Relaxed surfaces of SnSeS3Sr3 (Pmn21)

Miller indices refer to the conventional cell with roughly a = 4.2 Å, b = 24.3 Å, c = 4.3 Å. A slab's termination, or an adsorbate's site, needn't be the most stable one. Unless it was free, the lattice is the bulk crystal's, which may come from another functional.

A (010) slab (6 S, 2 Se, 2 Sn and 6 Sr atoms), relaxed in r2SCAN:
16
Lattice="4.2664 0 0 0 4.2847 0 0 0 36.6839" pbc="T T F"
Se 0 0.251 7.8
Sn 2.133 2.034 7.949
S 2.133 2.121 10.767
Sr 0 4.271 10.773
Sr 2.133 2.114 13.811
S 0 4.257 13.816
S 2.133 2.115 16.829
Sr 0 4.258 16.832
Sr 2.133 2.115 19.852
S 0 4.258 19.855
S 2.133 2.115 22.868
Sr 0 4.257 22.873
Sr 2.133 2.129 25.911
S 0 4.263 25.917
Sn 0 4.176 28.735
Se 2.133 2.394 28.884
